Relaxed surfaces of ScZnGaO4 (P4322)

Miller indices refer to the conventional cell with roughly a = 6.1 Å, c = 8.6 Å. A slab's termination, or an adsorbate's site, needn't be the most stable one. Unless it was free, the lattice is the bulk crystal's, which may come from another functional.

A (110) slab (12 Ga, 48 O, 12 Sc and 12 Zn atoms), relaxed in r2SCAN+rVV10 with the first 28 atoms held:
84
Lattice="8.488 0 0 0 8.5136 0 0 0 26.7605" pbc="T T F"
Zn 1.061 0 11.709
Zn 5.305 4.257 11.707
O 6.336 0.987 12.619
O 4.274 7.527 12.619
Sc 4.244 1.112 12.724
Sc 6.366 7.402 12.724
O 2.152 1.217 12.849
Ga 2.122 3.235 12.814
O 0.143 3.292 12.775
O 1.979 5.222 12.775
Ga 0 5.279 12.814
O 8.458 7.296 12.849
O 4.101 3.195 12.872
O 6.509 5.319 12.872
Zn 7.427 2.127 13.836
Zn 3.183 6.386 13.836
O 4.214 1.217 14.823
O 2.265 3.195 14.801
O 8.345 5.319 14.801
O 6.396 7.296 14.823
Sc 2.122 1.112 14.948
Ga 4.244 3.235 14.858
O 6.223 3.292 14.898
O 4.387 5.222 14.898
Ga 6.366 5.279 14.858
Sc 0 7.402 14.948
O 0.03 0.987 15.054
O 2.092 7.527 15.054
Zn 5.305 0 7.592
Zn 1.061 4.257 8.233
O 1.941 0.957 8.424
O 8.382 2.93 8.449
O 4.27 3.338 8.367
O 6.34 5.176 8.367
O 2.228 5.584 8.449
O 0.181 7.556 8.424
O 6.59 1.072 8.545
Sc 6.255 3.164 8.512
Sc 4.355 5.349 8.512
O 4.02 7.442 8.545
Ga 0.059 0.92 8.655
Ga 2.063 7.594 8.655
Zn 3.176 2.097 9.467
Zn 7.434 6.417 9.467
O 6.385 3.028 10.521
O 4.225 5.485 10.521
O 4.391 0.961 10.57
Ga 6.36 1.007 10.641
O 8.338 1.067 10.559
O 2.272 7.446 10.559
Ga 4.25 7.507 10.641
O 6.219 7.552 10.57
O 2.05 3.297 10.651
O 0.072 5.217 10.651
Sc 8.458 3.132 10.782
Sc 2.152 5.382 10.782
Zn 5.305 0 15.979
Zn 1.061 4.257 16.061
O 4.271 3.259 16.849
O 6.339 5.255 16.849
O 1.988 0.976 17.001
O 6.521 1.072 16.997
O 4.089 7.441 16.997
O 0.134 7.537 17.001
Ga 0.013 1.008 17.13
O 8.463 3.032 17.096
Sc 6.356 3.166 17.076
Sc 4.254 5.347 17.076
O 2.147 5.482 17.096
Ga 2.109 7.505 17.13
Zn 3.199 2.114 18.249
Zn 7.411 6.4 18.249
Ga 6.323 0.951 18.965
O 8.258 1.081 19.04
O 2.352 7.432 19.04
Ga 4.287 7.562 18.965
O 4.43 0.922 19.149
O 6.489 2.876 19.072
O 4.121 5.637 19.072
O 6.18 7.592 19.149
Sc 0.07 3.152 19.18
O 2.074 3.337 19.225
O 0.048 5.177 19.225
Sc 2.052 5.362 19.18

A (001) slab (16 Ga, 64 O, 16 Sc and 16 Zn atoms), relaxed in r2SCAN+rVV10:
112
Lattice="8.5136 0 0 0 8.5136 0 0 0 31.876" pbc="T T F"
Zn 5.027 1.451 8.261
O 5.185 7.572 8.341
O 0.918 3.104 8.386
Sc 0.988 1.103 8.523
O 7.404 1.258 8.458
O 5.558 3.272 8.489
O 3.375 5.514 8.524
Sc 5.392 5.495 8.523
O 1.381 7.619 8.544
O 3.219 0.942 8.601
Ga 7.576 3.216 8.704
O 7.389 5.121 8.701
Ga 3.273 7.41 8.681
Zn 2.113 4.282 9.386
Zn 6.481 8.421 9.628
O 1.169 0.994 10.561
Ga 3.177 1.062 10.63
O 3.244 3.051 10.649
O 7.409 3.279 10.627
O 5.452 5.312 10.576
Ga 7.516 5.271 10.621
Sc 1.119 7.356 10.55
O 3.2 7.595 10.603
O 5.215 1.114 10.694
Sc 5.323 3.243 10.655
O 7.553 7.274 10.687
O 0.982 5.298 10.765
Zn 0.009 2.12 11.737
Zn 4.253 6.401 11.745
O 3.294 1.084 12.602
O 7.55 5.334 12.611
Ga 5.28 1.042 12.726
O 5.23 3.063 12.717
Ga 1.032 5.295 12.74
O 1.004 7.307 12.703
O 7.282 0.991 12.788
Sc 3.124 3.16 12.752
O 3.045 5.249 12.801
Sc 7.44 7.408 12.779
O 1.059 3.304 12.913
O 5.339 7.579 12.892
Zn 2.128 0.005 13.803
Zn 6.39 4.273 13.814
O 5.312 0.986 14.721
O 1.062 5.239 14.731
O 3.035 3.28 14.849
Sc 7.388 1.133 14.885
O 0.979 1.228 14.898
Ga 1.018 3.253 14.884
Sc 3.143 5.375 14.89
O 5.246 5.494 14.901
Ga 5.278 7.514 14.868
O 7.301 7.545 14.859
O 7.546 3.214 15.025
O 3.295 7.465 15.015
Zn 4.252 2.14 15.932
Zn 0.005 6.397 15.944
O 0.962 3.208 16.861
O 5.225 7.471 16.851
Sc 1.114 1.118 16.986
O 7.524 1.238 16.975
O 5.47 3.288 17.017
Ga 7.492 3.257 17.008
Sc 5.382 5.39 16.991
O 3.278 5.485 16.978
O 1.222 7.537 17.027
Ga 3.239 7.51 16.992
O 3.195 0.982 17.145
O 7.458 5.242 17.155
Zn 6.38 0.017 18.062
Zn 2.129 4.262 18.073
O 7.432 3.322 18.984
O 3.198 7.561 18.963
O 1.212 0.992 19.075
Ga 3.225 1.038 19.136
Sc 5.331 3.152 19.097
O 5.488 5.248 19.088
Ga 7.49 5.299 19.15
Sc 1.133 7.417 19.124
O 3.253 3.05 19.173
O 7.54 7.32 19.159
O 5.22 1.077 19.265
O 0.963 5.341 19.274
Zn 0.004 2.144 20.131
Zn 4.248 6.377 20.139
O 3.275 1.041 21.111
O 5.217 3.017 21.189
Ga 1.08 5.319 21.246
O 7.556 5.371 21.182
O 1.013 7.307 21.227
O 5.361 7.536 21.249
Sc 7.447 7.5 21.221
Ga 5.254 1.014 21.255
O 7.319 1.055 21.3
Sc 3.137 3.099 21.326
O 1.057 3.338 21.273
O 3.087 5.251 21.315
Zn 6.289 4.164 22.247
Zn 2.144 0.025 22.49
O 5.382 0.865 23.175
Ga 0.984 3.154 23.195
Ga 5.194 7.472 23.172
O 2.876 3.362 23.332
O 1.038 5.199 23.275
Sc 7.379 1.238 23.353
O 0.882 1.258 23.352
Sc 3.269 5.36 23.353
O 5.366 5.514 23.418
O 7.212 7.529 23.387
O 7.585 3.315 23.535
O 3.339 7.361 23.49
Zn 7.743 5.708 23.615

A (111) slab (12 Ga, 48 O, 12 Sc and 12 Zn atoms), relaxed in r2SCAN+rVV10 with the first 34 atoms held:
84
Lattice="8.5136 0 0 4.2568 9.4956 0 0 0 26.3396" pbc="T T F"
O 9.478 3.178 11.251
Ga 7.492 3.324 11.279
O 5.474 3.367 11.262
O 7.549 7.924 11.255
Ga 9.535 8.034 11.355
O 11.553 8.045 11.4
Zn 4.257 1.88 11.792
O 0.987 0.55 12.145
O 7.452 5.118 12.115
Sc 7.402 0.476 12.226
O 5.319 0.281 12.293
Sc 5.369 5.181 12.311
O 3.27 5.16 12.419
Zn 6.384 8.524 12.744
O 7.527 2.393 13.069
Sc 1.112 2.372 13.177
O 9.575 7.272 13.195
O 5.244 7.003 13.343
Sc 11.659 7.077 13.262
O 3.195 2.435 13.373
Zn 8.514 5.673 13.696
Ga 9.535 9.015 14.133
O 11.553 9.003 14.088
Ga 3.235 4.229 14.209
O 9.731 4.186 14.227
O 5.222 4.375 14.238
O 7.549 9.125 14.233
Zn 6.386 2.822 14.647
O 5.222 1.27 15.056
Ga 3.235 1.416 15.084
O 1.217 1.458 15.067
O 3.292 6.015 15.06
Ga 5.279 6.126 15.16
O 7.296 6.137 15.205
O 7.661 1.097 7.435
O 2.693 0.466 7.534
Ga 0.858 0.596 7.797
O 11.69 7.159 8.307
O 5.281 2.485 8.405
Zn 7.823 2.846 8.378
Sc 3.255 2.294 8.489
O 1.167 2.329 8.621
O 7.72 6.972 8.625
Sc 9.861 7.015 8.611
Zn 6.311 0.828 8.878
O 3.269 4.143 9.309
Sc 7.355 8.808 9.268
Sc 5.233 4.259 9.409
O 7.381 4.286 9.534
O 9.495 8.855 9.454
O 5.264 9.159 9.452
Zn 4.202 7.511 9.848
O 3.106 1.307 10.263
Ga 1.129 1.416 10.408
O 7.566 1.55 10.398
O 5.49 6.074 10.405
Ga 7.518 6.125 10.356
O 9.541 6.242 10.464
Zn 2.178 4.672 10.83
Zn 4.282 9.453 15.47
O 3.214 3.199 15.937
O 5.303 7.883 16.031
Sc 7.413 8.067 16.032
O 9.472 8.163 16.013
O 7.538 3.351 16.158
Sc 9.682 3.365 16.225
Zn 10.645 6.615 16.57
O 3.194 0.496 16.939
O 7.409 0.334 17.041
O 9.484 5.148 17.029
O 5.388 5.323 16.99
Sc 7.538 5.307 17.042
Zn 4.674 3.591 17.075
Sc 5.245 0.364 17.344
Ga 7.466 2.11 17.565
Ga 5.234 7.13 17.835
O 7.124 7.084 17.84
O 5.697 2.321 18.003
O 9.23 2.318 18.012
O 3.381 6.919 18.036
Zn 1.661 0.664 18.087
Ga 11.687 8.631 18.669
O 5.011 8.734 18.937
O 10.028 9.092 19.041

A (210) slab (16 Ga, 64 O, 16 Sc and 16 Zn atoms), relaxed in r2SCAN+rVV10:
112
Lattice="8.488 0 0 0 13.4612 0 0 0 25.8593" pbc="T T F"
O 4.803 12.41 7.395
O 8.185 12.884 7.403
Ga 6.375 13.077 7.845
O 1.845 8 8.034
Sc 0.066 1.303 8.141
O 6.517 1.419 8.237
O 0.23 3.375 8.253
O 6.794 8.044 8.296
O 2.043 1.413 8.432
Ga 0.171 8.177 8.477
Zn 0.63 11.691 8.532
Zn 7.329 4.35 8.722
Sc 2.248 3.382 8.869
O 4.26 3.613 8.886
Sc 6.187 9.966 8.876
O 8.376 10.026 9.013
O 4.25 10.067 8.995
Sc 4.133 12.065 9.209
Zn 3.028 8.637 9.367
O 6.37 12 9.481
Zn 5.248 2.048 9.553
O 2.268 5.278 9.572
O 6.218 5.427 9.617
O 2.082 12.237 9.633
Ga 4.133 5.293 9.713
O 4.407 7.182 10.074
Ga 6.404 7.337 10.086
O 4.11 0.584 10.242
Ga 2.155 0.707 10.219
O 0.115 0.813 10.203
O 8.374 7.415 10.267
O 1.955 2.628 10.825
O 6.35 9.243 10.789
Zn 1.103 6.007 10.9
Zn 7.414 12.79 10.949
O 6.578 2.689 10.996
Ga 0.048 2.511 11.113
O 2.01 9.424 11.079
Sc 8.406 9.414 11.051
O 4.2 11.629 11.482
O 8.481 4.458 11.611
Sc 6.394 4.688 11.649
O 4.307 4.827 11.599
Sc 2.153 11.447 11.599
O 0.032 11.351 11.765
O 2.248 0.041 12.114
Ga 4.271 0.004 12.111
O 6.34 6.712 12.071
Sc 4.283 6.87 12.153
Zn 5.32 10.214 12.207
O 6.238 0.105 12.301
Zn 3.15 3.347 12.254
O 2.197 6.879 12.341
O 4.368 1.904 12.808
Ga 6.335 1.978 12.912
O 8.355 1.981 12.922
Ga 2.091 8.791 12.948
O 4.111 8.788 12.937
O 0.124 8.865 13.052
O 6.441 3.89 13.519
Zn 7.394 7.422 13.605
O 1.994 10.664 13.558
Zn 1.076 0.555 13.653
Sc 0.039 3.899 13.707
O 6.492 10.728 13.746
Ga 0.027 10.765 13.748
O 2.096 4.057 13.788
O 4.276 12.879 14.095
Sc 2.15 6.081 14.21
O 4.237 6.311 14.248
O 0.063 5.942 14.261
Sc 6.397 12.783 14.26
O 8.443 12.601 14.378
Ga 4.292 8.258 14.746
O 6.254 1.345 14.78
Sc 4.162 1.355 14.808
O 2.334 8.08 14.863
Zn 3.17 11.44 14.91
Zn 5.347 4.762 14.959
O 6.199 8.141 15.034
O 2.106 1.526 15.07
O 4.13 3.354 15.593
Ga 6.399 10.062 15.64
O 8.354 10.185 15.617
O 4.359 9.956 15.657
Ga 2.16 3.432 15.773
O 0.163 3.587 15.785
Ga 8.377 5.476 16.146
O 1.974 5.341 16.242
O 6.326 11.993 16.226
O 6.512 5.491 16.288
Zn 1.004 8.721 16.307
O 2.126 12.231 16.378
Zn 7.272 2.132 16.492
Sc 8.377 12.165 16.65
O 4.132 0.743 16.846
O 0.006 0.702 16.864
Sc 1.943 0.803 16.983
O 0.016 7.156 16.973
Sc 6.492 7.387 16.99
Zn 3.085 6.419 17.137
Zn 4.874 12.54 17.328
Ga 4.415 2.592 17.382
O 6.287 9.356 17.428
O 2.55 2.725 17.563
O 4.474 7.394 17.606
O 2.273 9.35 17.622
Sc 4.31 9.466 17.718
O 6.089 2.769 17.826
Ga 2.131 11.153 18.014
O 3.941 11.346 18.456
O 0.559 11.82 18.464
